Relaxed point defects in LiNbSSe (P63mc)

Each is one defect in a periodic cell, named by the atoms that it adds and removes. Nearby atoms may have rearranged, and its site needn't be the most stable one. Unless it was free, the lattice is the bulk crystal's, which may come from another functional.

Nb in place of one Li atom (Li17Nb19S18Se18, charge +4), loosely relaxed in r2SCAN+rVV10:
72
Lattice="10.2849 0 0 5.1425 8.907 0 0 0 13.2586" pbc="T T T"
Nb 0.006 0.01 0.281
S 3.433 1.989 1.475
S 6.851 1.988 1.47
S 10.289 2.101 1.477
S 5.14 4.951 1.47
S 8.571 4.955 1.502
S 11.992 4.959 1.514
S 6.954 7.872 1.478
S 10.283 7.915 1.517
S 13.625 7.873 1.48
Nb 1.689 0.984 2.988
Nb 5.149 1.018 3.039
Nb 8.599 0.991 2.987
Nb 3.448 3.964 3.036
Nb 6.847 3.964 3.032
Nb 5.15 6.962 2.987
Nb 10.284 4.011 3.059
Nb 8.608 6.912 3.058
Nb 11.976 6.922 3.058
Se 3.406 1.973 4.708
Se 6.871 1.975 4.71
Se 10.277 1.96 4.722
Se 5.14 4.972 4.712
Se 6.832 7.926 4.722
Se 13.729 7.932 4.716
Se 8.549 4.939 4.762
Se 12.009 4.939 4.754
Se 10.277 7.939 4.753
Li 5.128 2.974 6.636
Li 3.407 0.011 6.69
Li 6.853 0.01 6.686
Li 10.271 0 6.693
Li 8.554 2.957 6.687
Li 11.989 2.955 6.689
Li 3.431 5.94 6.687
Li 6.832 5.939 6.687
Li 10.272 5.94 6.685
S 1.701 0.99 8.197
S 5.137 1.016 8.174
S 8.566 0.994 8.189
S 3.439 3.955 8.174
S 6.832 3.953 8.175
S 10.277 3.961 8.162
S 5.136 6.937 8.191
S 8.558 6.936 8.165
S 11.998 6.935 8.165
Nb 3.408 1.977 9.733
Nb 6.852 1.979 9.735
Nb 10.268 1.994 9.732
Nb 8.553 4.947 9.718
Nb 11.992 4.946 9.717
Nb 5.133 4.958 9.734
Nb 6.851 7.909 9.737
Nb 10.273 7.925 9.716
Nb 13.7 7.917 9.733
Se 5.14 1.002 11.413
Se 3.428 3.965 11.414
Se 6.853 3.967 11.421
Se 10.283 3.978 11.426
Se 8.577 6.934 11.426
Se 11.991 6.935 11.422
Se 1.657 0.973 11.503
Se 8.623 0.969 11.503
Se 5.136 6.994 11.505
Li 3.549 0.036 13.165
Li 6.738 0.037 13.166
Li 5.146 2.98 13.189
Li 1.795 3.068 13.163
Li 8.482 3.057 13.157
Li 3.392 5.825 13.159
Li 6.886 5.832 13.158
Li 10.284 5.946 13.202

Nb in place of one Li atom (Li17Nb19S18Se18, charge -2, atomic moments summing to 3.4 μB), loosely relaxed in r2SCAN+rVV10:
72
Lattice="10.2849 0 0 5.1425 8.907 0 0 0 13.2586" pbc="T T T"
Li 3.448 0.02 0.005
Li 6.831 0.016 0.009
Li 5.168 2.974 0.03
Li 10.296 5.95 0.026
Nb 10.188 0.062 0.323
S 3.431 1.994 1.492
S 6.875 1.985 1.504
S 10.321 2.175 1.457
S 5.133 4.958 1.492
S 8.573 4.982 1.529
S 11.97 4.96 1.539
S 13.572 7.793 1.482
S 6.929 7.873 1.458
S 10.263 7.911 1.533
Nb 8.649 0.905 2.973
Nb 1.696 1.005 3.027
Nb 5.103 6.959 3.037
Nb 5.143 0.998 3.076
Nb 3.423 3.977 3.081
Nb 6.871 4.007 3.083
Nb 10.259 4.035 3.143
Nb 8.576 6.924 3.129
Nb 11.947 6.913 3.139
Se 3.409 1.98 4.77
Se 6.868 1.985 4.775
Se 10.258 1.961 4.751
Se 12.003 4.938 4.841
Se 5.129 4.973 4.777
Se 8.533 4.963 4.846
Se 6.81 7.944 4.765
Se 13.697 7.921 4.78
Se 10.256 7.951 4.831
Li 3.42 0.006 6.616
Li 6.856 0.029 6.598
Li 10.27 0.002 6.623
Li 1.703 2.95 6.606
Li 8.553 2.941 6.599
Li 5.153 2.97 6.567
Li 3.426 5.933 6.628
Li 6.842 5.942 6.625
Li 10.287 5.936 6.611
S 1.718 0.991 8.118
S 5.146 1.004 8.141
S 8.57 0.992 8.135
S 3.441 3.95 8.132
S 6.854 3.951 8.14
S 10.285 3.965 8.115
S 5.147 6.929 8.129
S 8.577 6.93 8.12
S 11.997 6.935 8.123
Nb 3.416 1.971 9.694
Nb 6.859 1.971 9.699
Nb 10.292 1.985 9.675
Nb 8.569 4.946 9.687
Nb 11.997 4.941 9.685
Nb 5.14 4.957 9.691
Nb 6.858 7.919 9.682
Nb 10.28 7.922 9.693
Nb 13.716 7.916 9.684
Se 1.684 0.974 11.419
Se 5.145 0.992 11.414
Se 8.623 0.971 11.425
Se 3.438 3.964 11.401
Se 6.862 3.967 11.405
Se 10.292 3.968 11.393
Se 8.579 6.932 11.394
Se 12.003 6.93 11.394
Se 5.151 6.976 11.424
Li 1.768 2.996 13.216
Li 8.535 2.985 13.24
Li 3.424 5.895 13.225
Li 6.848 5.926 13.243

Nb in place of one Li atom (Li17Nb19S18Se18, charge -4, atomic moments summing to 1.7 μB), loosely relaxed in r2SCAN+rVV10:
72
Lattice="10.2849 0 0 5.1425 8.907 0 0 0 13.2586" pbc="T T T"
Li 3.454 0.033 0
Li 10.304 5.947 0.019
Li 5.168 2.983 0.065
Nb 10.264 0.058 0.376
S 13.57 7.838 1.413
S 6.977 7.873 1.444
S 3.438 1.992 1.503
S 6.898 1.983 1.513
S 10.311 2.153 1.492
S 5.156 4.983 1.5
S 8.591 4.975 1.518
S 11.991 4.966 1.526
S 10.283 7.911 1.521
Nb 8.686 0.928 3.007
Nb 1.689 0.994 3.041
Nb 5.121 7.044 3.013
Nb 5.154 0.981 3.086
Nb 3.424 3.989 3.084
Nb 6.906 4.003 3.089
Nb 10.282 4.042 3.144
Nb 8.599 6.912 3.131
Nb 11.967 6.927 3.133
Se 3.427 1.987 4.785
Se 6.878 1.981 4.786
Se 10.283 1.985 4.795
Se 5.146 4.989 4.772
Se 12.022 4.952 4.848
Se 6.83 7.936 4.78
Se 10.279 7.942 4.84
Se 13.715 7.925 4.79
Se 8.554 4.962 4.855
Li 3.427 0.008 6.602
Li 6.846 0.013 6.611
Li 1.718 2.93 6.6
Li 8.56 2.931 6.607
Li 5.142 2.98 6.552
Li 3.438 5.916 6.619
Li 6.833 5.923 6.616
Li 10.289 5.922 6.615
Li 5.138 8.889 6.62
S 1.714 0.969 8.099
S 5.133 0.996 8.138
S 8.567 0.968 8.116
S 3.428 3.921 8.118
S 6.85 3.925 8.128
S 10.279 3.95 8.105
S 5.141 6.907 8.113
S 8.572 6.912 8.098
S 11.997 6.918 8.109
Nb 3.394 1.949 9.693
Nb 6.865 1.942 9.693
Nb 10.292 1.962 9.664
Nb 5.126 4.934 9.677
Nb 8.564 4.938 9.676
Nb 11.994 4.924 9.677
Nb 6.858 7.902 9.667
Nb 10.269 7.906 9.682
Nb 13.723 7.905 9.676
Se 1.657 0.945 11.442
Se 8.639 0.946 11.441
Se 5.139 0.98 11.417
Se 3.431 3.949 11.405
Se 6.854 3.949 11.396
Se 10.288 3.952 11.392
Se 8.573 6.921 11.395
Se 12.001 6.917 11.393
Se 5.148 6.96 11.43
Li 6.817 0.022 13.245
Li 1.759 2.96 13.247
Li 8.556 2.956 13.218
Li 3.433 5.901 13.238
Li 6.839 5.932 13.219

Nb in place of one Li atom (Li17Nb19S18Se18, charge +3, atomic moments summing to 0.9 μB), loosely relaxed in r2SCAN+rVV10:
72
Lattice="10.2849 0 0 5.1425 8.907 0 0 0 13.2586" pbc="T T T"
Nb 10.282 0.009 0.206
S 3.431 1.988 1.484
S 6.853 1.985 1.478
S 10.293 2.095 1.472
S 5.14 4.954 1.48
S 8.577 4.957 1.51
S 11.981 4.958 1.521
S 6.95 7.881 1.479
S 10.279 7.905 1.523
S 13.627 7.876 1.494
Nb 1.691 0.984 3.002
Nb 5.147 1.007 3.043
Nb 8.595 0.988 3.004
Nb 3.438 3.968 3.043
Nb 6.856 3.967 3.041
Nb 5.146 6.957 3.007
Nb 10.272 4 3.076
Nb 8.592 6.904 3.077
Nb 11.976 6.917 3.078
Se 3.408 1.974 4.717
Se 6.869 1.973 4.719
Se 10.274 1.955 4.734
Se 5.139 4.971 4.722
Se 6.829 7.924 4.734
Se 13.72 7.926 4.731
Se 8.549 4.938 4.781
Se 12.004 4.936 4.77
Se 10.273 7.936 4.767
Li 5.129 2.974 6.631
Li 3.411 0.008 6.675
Li 6.851 0.009 6.674
Li 10.272 0 6.683
Li 8.556 2.96 6.677
Li 11.989 2.961 6.676
Li 6.835 5.94 6.677
Li 10.274 5.943 6.677
Li 13.713 5.939 6.676
S 1.711 0.996 8.178
S 5.139 1.01 8.168
S 8.563 0.996 8.178
S 3.437 3.96 8.169
S 6.836 3.958 8.169
S 10.278 3.965 8.156
S 5.137 6.935 8.18
S 8.562 6.936 8.159
S 11.999 6.937 8.159
Nb 3.419 1.982 9.727
Nb 6.847 1.982 9.727
Nb 10.274 1.989 9.719
Nb 8.559 4.95 9.716
Nb 5.132 4.953 9.729
Nb 11.991 4.95 9.715
Nb 6.85 7.917 9.723
Nb 10.277 7.923 9.715
Nb 13.703 7.919 9.725
Se 5.142 1.003 11.415
Se 3.43 3.968 11.415
Se 6.854 3.969 11.419
Se 10.285 3.975 11.419
Se 8.575 6.937 11.419
Se 11.996 6.937 11.42
Se 1.682 0.99 11.462
Se 8.609 0.988 11.47
Se 5.144 6.977 11.476
Li 3.539 0.037 13.179
Li 6.747 0.033 13.183
Li 5.146 2.98 13.21
Li 1.793 3.061 13.177
Li 8.488 3.054 13.172
Li 3.393 5.837 13.181
Li 6.885 5.838 13.175
Li 10.285 5.946 13.209

Nb in place of one Li atom (Li17Nb19S18Se18, charge +1, atomic moments summing to 2.6 μB), loosely relaxed in r2SCAN+rVV10:
72
Lattice="10.2849 0 0 5.1425 8.907 0 0 0 13.2586" pbc="T T T"
Li 5.147 2.982 0.018
Li 8.552 3.006 0.003
Li 6.87 5.919 0.003
S 3.418 1.983 1.512
S 6.865 1.982 1.511
S 10.287 2.001 1.545
S 5.141 4.967 1.51
S 8.574 4.959 1.519
S 11.99 4.958 1.522
S 6.869 7.923 1.549
S 10.281 7.918 1.523
S 13.694 7.916 1.568
Nb 1.726 1.008 3.105
Nb 5.145 1.005 3.073
Nb 8.564 1.008 3.108
Nb 3.432 3.97 3.073
Nb 6.86 3.971 3.073
Nb 10.285 3.986 3.092
Nb 5.145 6.929 3.109
Nb 8.586 6.929 3.093
Nb 11.981 6.928 3.097
Se 3.432 1.989 4.782
Se 6.843 1.989 4.783
Se 10.28 1.99 4.795
Se 5.137 4.944 4.782
Se 11.997 4.948 4.785
Se 8.562 4.951 4.786
Se 6.858 7.919 4.794
Se 10.277 7.927 4.784
Se 13.699 7.916 4.794
Li 6.846 0.001 6.629
Li 10.274 0 6.641
Li 5.131 2.972 6.628
Li 8.563 2.976 6.628
Li 11.987 2.975 6.631
Li 6.854 5.938 6.628
Li 10.28 5.942 6.609
Li 13.701 5.938 6.63
Li 8.566 8.904 6.631
S 1.723 1.003 8.124
S 5.136 0.997 8.141
S 8.552 1.004 8.121
S 3.425 3.962 8.142
S 6.848 3.962 8.14
S 10.28 3.981 8.13
S 5.14 6.917 8.12
S 8.58 6.925 8.129
S 11.979 6.924 8.128
Nb 3.43 1.987 9.692
Nb 6.833 1.99 9.691
Nb 10.275 1.995 9.66
Nb 5.134 4.933 9.691
Nb 8.561 4.949 9.699
Nb 11.989 4.949 9.7
Nb 6.86 7.91 9.66
Nb 10.275 7.918 9.7
Nb 13.692 7.911 9.657
Se 1.712 0.997 11.368
Se 5.142 0.999 11.407
Se 8.571 0.999 11.358
Se 3.428 3.966 11.407
Se 6.856 3.967 11.409
Se 10.283 3.959 11.401
Se 5.143 6.935 11.358
Se 8.562 6.939 11.401
Se 12.009 6.942 11.4
Li 6.808 0.017 13.25
Li 3.411 5.903 13.249
Li 10.286 5.949 13.248
Nb 15.396 8.895 13.202
Li 3.459 0.015 13.253
Li 1.734 3.001 13.253

Nb in place of one Li atom (Li17Nb19S18Se18, charge -1, atomic moments summing to 4.2 μB), loosely relaxed in r2SCAN+rVV10:
72
Lattice="10.2849 0 0 5.1425 8.907 0 0 0 13.2586" pbc="T T T"
Li 5.147 2.98 0.007
Li 10.292 5.95 0.015
Nb 10.269 0.022 0.257
S 3.425 1.993 1.494
S 6.85 1.992 1.498
S 10.277 2.122 1.501
S 5.137 4.958 1.496
S 8.576 4.966 1.537
S 11.978 4.965 1.539
S 6.958 7.862 1.488
S 10.276 7.911 1.537
S 13.59 7.859 1.488
Nb 1.707 1.002 3.044
Nb 8.583 0.993 3.039
Nb 5.137 6.961 3.036
Nb 5.14 1.004 3.079
Nb 3.424 3.976 3.079
Nb 6.862 3.98 3.08
Nb 10.28 4.015 3.14
Nb 8.594 6.925 3.136
Nb 11.967 6.926 3.136
Se 3.408 1.983 4.771
Se 6.858 1.982 4.77
Se 10.274 1.969 4.768
Se 8.538 4.948 4.831
Se 12.011 4.945 4.83
Se 5.132 4.973 4.767
Se 6.827 7.935 4.765
Se 10.274 7.948 4.826
Se 13.716 7.931 4.767
Li 3.419 0.003 6.622
Li 6.854 0.013 6.613
Li 5.139 2.974 6.587
Li 8.559 2.952 6.615
Li 11.99 2.958 6.621
Li 6.844 5.94 6.624
Li 10.283 5.935 6.614
Li 13.71 5.935 6.627
Li 15.419 8.906 6.628
S 1.716 0.99 8.124
S 5.14 1.002 8.136
S 8.566 0.991 8.129
S 3.431 3.953 8.132
S 6.852 3.954 8.134
S 10.283 3.966 8.122
S 5.141 6.924 8.127
S 8.574 6.928 8.12
S 11.994 6.93 8.123
Nb 3.417 1.974 9.691
Nb 6.851 1.973 9.692
Nb 10.283 1.981 9.676
Nb 5.133 4.943 9.688
Nb 8.565 4.948 9.685
Nb 11.995 4.946 9.686
Nb 6.855 7.911 9.678
Nb 10.277 7.917 9.687
Nb 13.706 7.913 9.68
Se 1.696 0.98 11.405
Se 5.143 0.993 11.405
Se 8.599 0.98 11.405
Se 3.429 3.965 11.402
Se 6.86 3.965 11.398
Se 10.288 3.965 11.393
Se 8.575 6.932 11.394
Se 12.001 6.932 11.395
Se 5.147 6.954 11.405
Li 1.74 2.993 13.236
Li 8.533 2.99 13.238
Li 3.421 5.913 13.232
Li 6.856 5.918 13.237
Li 3.457 0.018 13.255
Li 6.822 0.025 13.252

Nb in place of one Li atom (Li17Nb19S18Se18, charge -3, atomic moments summing to 2.5 μB), loosely relaxed in r2SCAN+rVV10:
72
Lattice="10.2849 0 0 5.1425 8.907 0 0 0 13.2586" pbc="T T T"
Li 5.162 2.98 0.049
Li 10.303 5.947 0.021
Nb 10.277 0.083 0.349
S 13.587 7.842 1.404
S 3.438 1.996 1.5
S 6.886 1.99 1.505
S 10.305 2.157 1.514
S 5.161 4.97 1.496
S 8.595 4.974 1.528
S 11.99 4.975 1.532
S 6.984 7.875 1.465
S 10.288 7.916 1.519
Nb 1.69 1.002 3.042
Nb 8.668 0.982 3.013
Nb 5.145 7.016 3.001
Nb 5.152 0.984 3.082
Nb 3.431 3.995 3.08
Nb 6.896 3.994 3.086
Nb 10.287 4.039 3.149
Nb 8.608 6.924 3.13
Nb 11.975 6.944 3.127
Se 3.425 1.992 4.779
Se 6.873 1.98 4.781
Se 10.286 1.991 4.797
Se 5.148 4.99 4.761
Se 8.55 4.965 4.848
Se 12.028 4.967 4.839
Se 6.83 7.937 4.771
Se 10.287 7.948 4.834
Se 13.736 7.942 4.759
Li 3.419 0.007 6.604
Li 6.85 0.008 6.612
Li 1.719 2.932 6.605
Li 8.557 2.933 6.612
Li 5.141 2.977 6.557
Li 3.435 5.918 6.617
Li 6.836 5.924 6.618
Li 10.286 5.919 6.612
Li 5.137 8.891 6.625
S 1.708 0.965 8.121
S 5.13 0.989 8.14
S 8.56 0.964 8.123
S 3.429 3.915 8.129
S 6.846 3.925 8.133
S 10.281 3.947 8.107
S 5.136 6.901 8.108
S 8.573 6.905 8.109
S 11.992 6.914 8.112
Nb 3.403 1.938 9.701
Nb 6.854 1.941 9.698
Nb 10.275 1.972 9.668
Nb 5.124 4.94 9.68
Nb 8.573 4.918 9.682
Nb 11.989 4.919 9.678
Nb 6.845 7.879 9.67
Nb 10.272 7.907 9.686
Nb 13.725 7.891 9.678
Se 1.652 0.941 11.435
Se 8.628 0.944 11.439
Se 5.139 0.974 11.421
Se 3.429 3.942 11.406
Se 6.852 3.948 11.399
Se 10.29 3.946 11.399
Se 5.146 6.947 11.422
Se 8.575 6.909 11.393
Se 11.998 6.91 11.392
Li 6.819 0.022 13.242
Li 8.551 2.967 13.221
Li 3.435 5.893 13.229
Li 6.846 5.932 13.224
Li 3.455 0.031 13.256
Li 1.756 2.966 13.252

Nb in place of one Li atom (Li17Nb19S18Se18, charge -5, atomic moments summing to 0.9 μB), loosely relaxed in r2SCAN+rVV10:
72
Lattice="10.2849 0 0 5.1425 8.907 0 0 0 13.2586" pbc="T T T"
Li 3.454 0.028 0.001
Li 1.74 2.949 0.011
Li 10.297 5.941 0.023
Li 5.148 2.979 0.067
Nb 10.302 0.074 0.399
S 6.985 7.813 1.397
S 13.582 7.873 1.413
S 3.424 1.98 1.503
S 6.872 1.989 1.501
S 10.248 2.158 1.506
S 5.154 4.975 1.501
S 8.583 4.973 1.527
S 11.987 4.968 1.52
S 10.285 7.905 1.513
Nb 1.608 0.979 2.983
Nb 8.622 0.975 3.035
Nb 5.126 7.045 2.99
Nb 5.167 0.967 3.092
Nb 3.415 3.99 3.079
Nb 6.895 3.982 3.094
Nb 10.279 4.036 3.142
Nb 8.597 6.926 3.135
Nb 11.976 6.93 3.126
Se 3.425 1.983 4.799
Se 6.862 1.981 4.807
Se 10.284 1.988 4.798
Se 5.14 4.979 4.78
Se 8.55 4.969 4.849
Se 12.022 4.957 4.847
Se 10.286 7.93 4.844
Se 13.717 7.927 4.786
Se 6.818 7.951 4.762
Li 3.431 0.018 6.59
Li 6.852 0.013 6.62
Li 1.732 2.927 6.594
Li 8.566 2.936 6.604
Li 5.133 2.976 6.558
Li 3.445 5.919 6.619
Li 6.834 5.925 6.608
Li 10.294 5.92 6.614
Li 5.147 8.89 6.613
S 1.723 0.968 8.092
S 5.138 1.002 8.137
S 8.586 0.972 8.114
S 3.437 3.927 8.116
S 6.852 3.921 8.125
S 10.29 3.95 8.103
S 5.151 6.91 8.112
S 8.577 6.916 8.09
S 12.005 6.918 8.108
Nb 6.884 1.939 9.694
Nb 3.387 1.961 9.692
Nb 10.318 1.961 9.665
Nb 5.136 4.932 9.678
Nb 8.564 4.937 9.672
Nb 12.014 4.922 9.677
Nb 6.872 7.909 9.666
Nb 10.275 7.908 9.677
Nb 13.732 7.909 9.682
Se 5.142 0.987 11.422
Se 6.858 3.942 11.401
Se 3.438 3.955 11.423
Se 10.294 3.956 11.399
Se 8.583 6.919 11.393
Se 12.005 6.919 11.399
Se 5.158 6.963 11.437
Se 1.656 0.94 11.466
Se 8.656 0.944 11.462
Li 6.819 0.025 13.247
Li 8.541 2.957 13.214
Li 6.84 5.9 13.195
Li 3.44 5.915 13.251

Nb in place of one Se atom (Li18Nb19S18Se17, charge +1), loosely relaxed in r2SCAN+rVV10:
72
Lattice="10.2849 0 0 5.1425 8.907 0 0 0 13.2586" pbc="T T T"
Li 3.439 0.006 0.004
Li 6.857 0.002 -0.001
Li 10.294 5.947 0.005
S 10.287 1.98 1.325
S 3.468 2.013 1.504
S 6.825 2.003 1.501
S 5.149 4.953 1.522
S 8.528 4.974 1.496
S 12.054 4.97 1.5
S 6.86 7.876 1.498
S 13.715 7.879 1.498
S 10.285 7.917 1.555
Nb 1.665 1.023 2.966
Nb 8.641 1.031 2.973
Nb 10.29 3.911 2.954
Nb 5.149 1 3.093
Nb 3.453 3.972 3.073
Nb 6.852 3.966 3.066
Nb 5.147 6.924 3.063
Nb 8.572 6.931 3.097
Nb 12.01 6.931 3.093
Se 3.336 1.985 4.785
Se 6.942 1.988 4.783
Nb 10.298 2.008 4.807
Se 8.612 4.852 4.769
Se 11.957 4.861 4.78
Se 5.147 4.951 4.789
Se 10.281 7.911 4.803
Se 6.798 7.995 4.769
Se 13.765 7.984 4.778
Li 5.137 2.949 6.606
Li 6.856 5.941 6.62
Li 10.28 5.942 6.64
Li 13.698 5.944 6.608
Li 8.582 8.897 6.641
Li 11.992 8.892 6.638
Li 1.895 3.061 6.816
Li 8.385 3.051 6.821
Li 5.124 8.716 6.821
S 1.698 0.999 8.119
S 5.145 0.998 8.126
S 8.588 1 8.123
S 10.286 3.938 8.119
S 8.564 6.924 8.125
S 12.007 6.925 8.127
S 3.481 3.99 8.175
S 6.806 3.989 8.176
S 5.142 6.873 8.176
Nb 3.424 1.972 9.693
Nb 6.853 1.973 9.695
Nb 10.282 1.976 9.708
Nb 8.569 4.945 9.694
Nb 11.992 4.946 9.693
Nb 6.854 7.914 9.696
Nb 10.281 7.913 9.68
Nb 13.707 7.915 9.696
Nb 5.138 4.946 9.752
Se 1.727 0.989 11.396
Se 5.146 0.985 11.39
Se 8.568 0.99 11.397
Se 3.416 3.953 11.414
Se 6.877 3.954 11.416
Se 10.29 3.972 11.395
Se 5.147 6.949 11.417
Se 8.583 6.935 11.389
Se 11.996 6.935 11.39
Li 1.745 2.989 13.21
Li 5.15 2.988 13.21
Li 8.546 2.992 13.212
Li 3.449 5.939 13.209
Li 6.853 5.94 13.212
Li 5.148 8.876 13.212

Nb in place of one Se atom (Li18Nb19S18Se17, charge -1), loosely relaxed in r2SCAN+rVV10:
72
Lattice="10.2849 0 0 5.1425 8.907 0 0 0 13.2586" pbc="T T T"
Li 1.776 2.975 0.032
Li 8.519 2.991 0.028
Li 6.825 6.012 0.005
Li 5.148 8.878 0.04
Li 6.878 0.003 0.061
Li 5.142 2.944 0.064
Li 10.299 5.931 0.065
Li 8.583 8.906 0.064
S 10.288 1.997 1.353
S 8.492 4.997 1.45
S 6.86 1.969 1.543
S 5.15 4.941 1.452
S 12.088 4.971 1.463
S 6.871 7.925 1.514
S 10.3 7.917 1.542
S 13.714 7.894 1.502
S 3.44 1.957 1.554
Nb 10.282 3.994 2.898
Nb 5.163 0.998 3.09
Nb 8.755 1.037 3.079
Nb 1.558 1.069 3.097
Nb 3.486 3.958 3.07
Nb 6.831 3.981 3.064
Nb 5.155 6.884 3.064
Nb 8.581 6.932 3.081
Nb 12.018 6.908 3.078
Se 3.337 1.987 4.803
Se 6.969 1.994 4.799
Se 11.965 4.831 4.791
Se 5.148 4.94 4.809
Se 8.613 4.851 4.777
Se 6.805 7.948 4.773
Se 10.29 7.902 4.803
Se 13.775 7.938 4.78
Nb 10.237 2.317 4.904
Li 5.137 2.935 6.543
Li 10.289 5.942 6.595
Li 6.849 5.971 6.58
Li 13.7 5.966 6.557
Li 8.574 8.898 6.577
Li 12.002 8.893 6.574
Li 5.126 8.751 6.663
Li 1.949 3.038 6.786
Li 8.313 3.034 6.83
S 1.696 0.992 8.119
S 5.144 0.996 8.125
S 8.585 0.993 8.126
S 10.282 3.926 8.105
S 8.567 6.924 8.127
S 12.004 6.925 8.129
S 3.482 3.996 8.177
S 6.79 4.002 8.179
S 5.138 6.902 8.17
Nb 3.423 1.97 9.692
Nb 6.847 1.977 9.696
Nb 10.281 1.976 9.706
Nb 8.569 4.94 9.694
Nb 11.985 4.941 9.692
Nb 6.852 7.919 9.696
Nb 10.279 7.917 9.68
Nb 13.704 7.918 9.698
Nb 5.132 4.961 9.752
Se 1.725 0.991 11.399
Se 5.144 0.987 11.397
Se 8.566 0.996 11.402
Se 3.414 3.949 11.415
Se 6.87 3.956 11.416
Se 10.287 3.966 11.399
Se 8.583 6.933 11.39
Se 11.991 6.932 11.392
Se 5.146 6.961 11.422
Li 3.459 5.983 13.249

Nb in place of one Se atom (Li18Nb19S18Se17, charge -3), loosely relaxed in r2SCAN+rVV10:
72
Lattice="10.2849 0 0 5.1425 8.907 0 0 0 13.2586" pbc="T T T"
Li 5.241 2.929 0.048
Li 13.717 6.044 0.049
Li 6.864 0.012 0.063
Li 1.736 2.987 0.116
Li 10.241 5.914 0.117
Li 8.528 8.878 0.116
Li 10.283 0.142 0.182
Li 8.685 2.905 0.18
S 8.364 4.988 1.313
S 6.785 7.722 1.317
S 3.513 1.999 1.441
S 5.056 4.903 1.498
S 12.054 5.009 1.452
S 10.308 7.931 1.487
S 6.896 1.961 1.558
S 13.713 7.961 1.551
S 10.392 2.045 1.698
Nb 1.94 0.685 2.897
Nb 10.119 4.313 2.899
Nb 8.52 6.899 3.019
Nb 5.131 0.983 3.077
Nb 3.413 3.943 3.122
Nb 6.806 4.008 3.062
Nb 5.148 6.867 3.063
Nb 11.988 6.93 3.078
Nb 8.657 1.041 3.175
Nb 10.999 2.392 4.268
Se 6.873 2.002 4.815
Se 5.099 4.926 4.822
Se 8.504 4.975 4.787
Se 6.842 7.854 4.785
Se 10.25 7.894 4.796
Se 13.74 7.924 4.814
Se 3.332 1.94 4.863
Se 11.921 4.887 4.851
Li 10.287 0.305 6.311
Li 8.83 2.814 6.289
Li 5.171 2.926 6.574
Li 6.817 5.914 6.633
Li 10.248 5.913 6.61
Li 13.693 5.978 6.581
Li 8.539 8.879 6.608
Li 11.999 8.904 6.561
Li 11.964 2.941 6.908
S 5.126 0.978 8.141
S 8.579 0.994 8.136
S 3.441 3.964 8.146
S 11.98 6.92 8.14
S 1.686 0.942 8.184
S 10.232 3.949 8.181
S 6.857 3.951 8.153
S 5.135 6.932 8.154
S 8.548 6.913 8.163
Nb 3.407 1.962 9.713
Nb 6.846 1.964 9.698
Nb 10.273 1.97 9.729
Nb 5.132 4.941 9.708
Nb 8.554 4.931 9.736
Nb 11.975 4.931 9.711
Nb 6.833 7.904 9.738
Nb 10.268 7.906 9.706
Nb 13.696 7.913 9.697
Se 1.706 0.99 11.447
Se 5.137 0.982 11.411
Se 8.559 0.983 11.427
Se 6.838 3.927 11.41
Se 3.42 3.955 11.408
Se 10.281 3.953 11.445
Se 5.106 6.927 11.414
Se 8.574 6.93 11.425
Se 11.99 6.925 11.407
Li 6.694 5.847 13.126

Nb in place of one Se atom (Li18Nb19S18Se17, charge -2, atomic moments summing to 2.2 μB), relaxed in r2SCAN+rVV10:
72
Lattice="10.2849 0 0 5.1425 8.907 0 0 0 13.2586" pbc="T T T"
Li 6.859 0.009 0.049
Li 1.719 2.972 0.043
Li 5.23 2.956 0.037
Li 13.74 6.028 0.041
Li 10.261 0.043 0.057
Li 8.59 2.935 0.058
Li 10.248 5.919 0.094
Li 8.534 8.885 0.094
S 10.301 1.992 1.44
S 8.421 4.976 1.381
S 6.802 7.779 1.381
S 6.88 1.95 1.545
S 3.488 2.014 1.45
S 5.094 4.922 1.51
S 12.057 4.983 1.453
S 10.294 7.924 1.499
S 13.695 7.957 1.543
Nb 1.793 0.877 2.889
Nb 10.219 4.093 2.889
Nb 8.534 6.913 3.028
Nb 5.112 0.983 3.071
Nb 8.706 1.071 3.147
Nb 3.414 3.95 3.093
Nb 6.83 3.963 3.061
Nb 5.126 6.909 3.06
Nb 11.977 6.913 3.069
Nb 10.903 2.338 4.7
Se 8.56 4.919 4.735
Se 6.821 7.927 4.734
Se 3.344 1.966 4.835
Se 6.877 1.976 4.805
Se 5.124 4.94 4.792
Se 11.943 4.88 4.825
Se 10.244 7.893 4.77
Se 13.718 7.937 4.802
Li 10.209 0.084 6.521
Li 8.598 2.864 6.52
Li 5.19 2.948 6.572
Li 6.845 5.932 6.577
Li 10.244 5.912 6.603
Li 13.723 5.985 6.575
Li 8.531 8.882 6.599
Li 11.988 8.901 6.572
Li 1.807 3.004 7.023
S 5.129 0.982 8.132
S 6.864 3.962 8.15
S 8.556 6.918 8.149
S 11.988 6.919 8.131
S 1.693 0.952 8.168
S 8.566 0.985 8.153
S 10.246 3.95 8.162
S 3.49 3.993 8.163
S 5.15 6.931 8.152
Nb 3.419 1.971 9.707
Nb 6.841 1.966 9.701
Nb 10.272 1.969 9.725
Nb 8.565 4.94 9.727
Nb 11.989 4.939 9.703
Nb 5.157 4.953 9.724
Nb 6.848 7.909 9.73
Nb 10.274 7.908 9.699
Nb 13.698 7.906 9.7
Se 1.72 0.994 11.424
Se 5.137 0.984 11.404
Se 8.555 0.98 11.41
Se 6.859 3.937 11.415
Se 3.431 3.961 11.404
Se 10.293 3.961 11.422
Se 5.124 6.939 11.418
Se 8.583 6.933 11.418
Se 11.993 6.923 11.401
Li 6.762 5.886 13.172
